Relaxed point defects in Sc3GeN2 (P63/mmc)

Each is one defect in a periodic cell, named by the atoms that it adds and removes. Nearby atoms may have rearranged, and its site needn't be the most stable one. Unless it was free, the lattice is the bulk crystal's, which may come from another functional.

One interstitial Ag atom (AgGe14N28Sc42), relaxed in r2SCAN with the lattice free:
85
Lattice="-6.4615 -5.6081 0 -8.0664 2.7921 0 0 0 -18.8089" pbc="T T T"
Sc -11.313 -2.843 -18.747
Sc -8.076 -2.836 -18.739
Sc -4.849 -2.838 -18.75
Sc -9.692 -0.042 -18.731
Sc -6.455 -0.039 -18.742
Sc -3.248 -0.037 -18.728
Sc -8.063 2.755 -18.74
N -8.082 -4.708 -17.409
N -12.917 -1.915 -17.416
N -9.693 -1.908 -17.411
N -6.464 -1.906 -17.413
N -3.237 -1.901 -17.41
N -8.074 0.893 -17.408
N -4.845 0.896 -17.413
Sc -9.693 -3.775 -16.253
Sc -6.464 -3.773 -16.26
Sc -11.305 -0.978 -16.255
Sc -8.076 -0.974 -16.252
Sc -4.851 -0.974 -16.251
Sc -6.459 1.827 -16.252
Sc -1.62 -0.966 -16.25
Ge -11.311 -2.846 -14.08
Ge -8.072 -2.842 -14.08
Ge -4.853 -2.847 -14.08
Ge -9.687 -0.044 -14.08
Ge -6.464 -0.044 -14.08
Ge -3.245 -0.029 -14.08
Ge -8.07 2.779 -14.08
Sc -9.693 -3.775 -11.907
Sc -6.464 -3.773 -11.9
Sc -11.305 -0.978 -11.906
Sc -8.076 -0.974 -11.908
Sc -4.851 -0.974 -11.909
Sc -1.62 -0.966 -11.911
Sc -6.459 1.827 -11.909
N -8.082 -4.708 -10.751
N -8.074 0.893 -10.753
N -12.917 -1.915 -10.744
N -9.693 -1.908 -10.749
N -6.464 -1.906 -10.747
N -3.237 -1.901 -10.75
N -4.845 0.896 -10.747
Sc -11.313 -2.843 -9.413
Sc -8.076 -2.836 -9.421
Sc -4.849 -2.838 -9.411
Sc -9.692 -0.042 -9.429
Sc -6.455 -0.039 -9.418
Sc -3.248 -0.037 -9.432
Sc -8.063 2.755 -9.42
N -9.693 -3.765 -8.073
N -6.467 -3.782 -8.086
N -11.311 -0.962 -8.082
N -8.076 -0.983 -8.112
N -4.849 -0.958 -8.085
N -1.612 -0.971 -8.097
N -6.457 1.823 -8.09
Sc -8.112 -4.74 -7.001
Sc -12.919 -1.919 -6.907
Sc -9.714 -1.88 -6.94
Sc -6.452 -1.91 -6.929
Sc -3.245 -1.872 -6.931
Sc -8.067 0.839 -6.946
Sc -4.856 0.916 -6.896
Ag -6.956 -3.985 -4.676
Ge -4.621 -2.846 -4.676
Ge -11.237 -2.747 -4.676
Ge -8.212 -1.84 -4.676
Ge -6.109 -0.261 -4.676
Ge -3.095 0.165 -4.676
Ge -9.781 0.39 -4.676
Ge -7.436 2.176 -4.676
Sc -4.856 0.916 -2.456
Sc -8.112 -4.74 -2.35
Sc -12.919 -1.919 -2.445
Sc -9.714 -1.88 -2.412
Sc -6.452 -1.91 -2.423
Sc -3.245 -1.872 -2.421
Sc -8.067 0.839 -2.406
N -9.693 -3.765 -1.278
N -6.467 -3.782 -1.265
N -11.311 -0.962 -1.269
N -4.849 -0.958 -1.267
N -1.612 -0.971 -1.254
N -6.457 1.823 -1.261
N -8.076 -0.983 -1.239
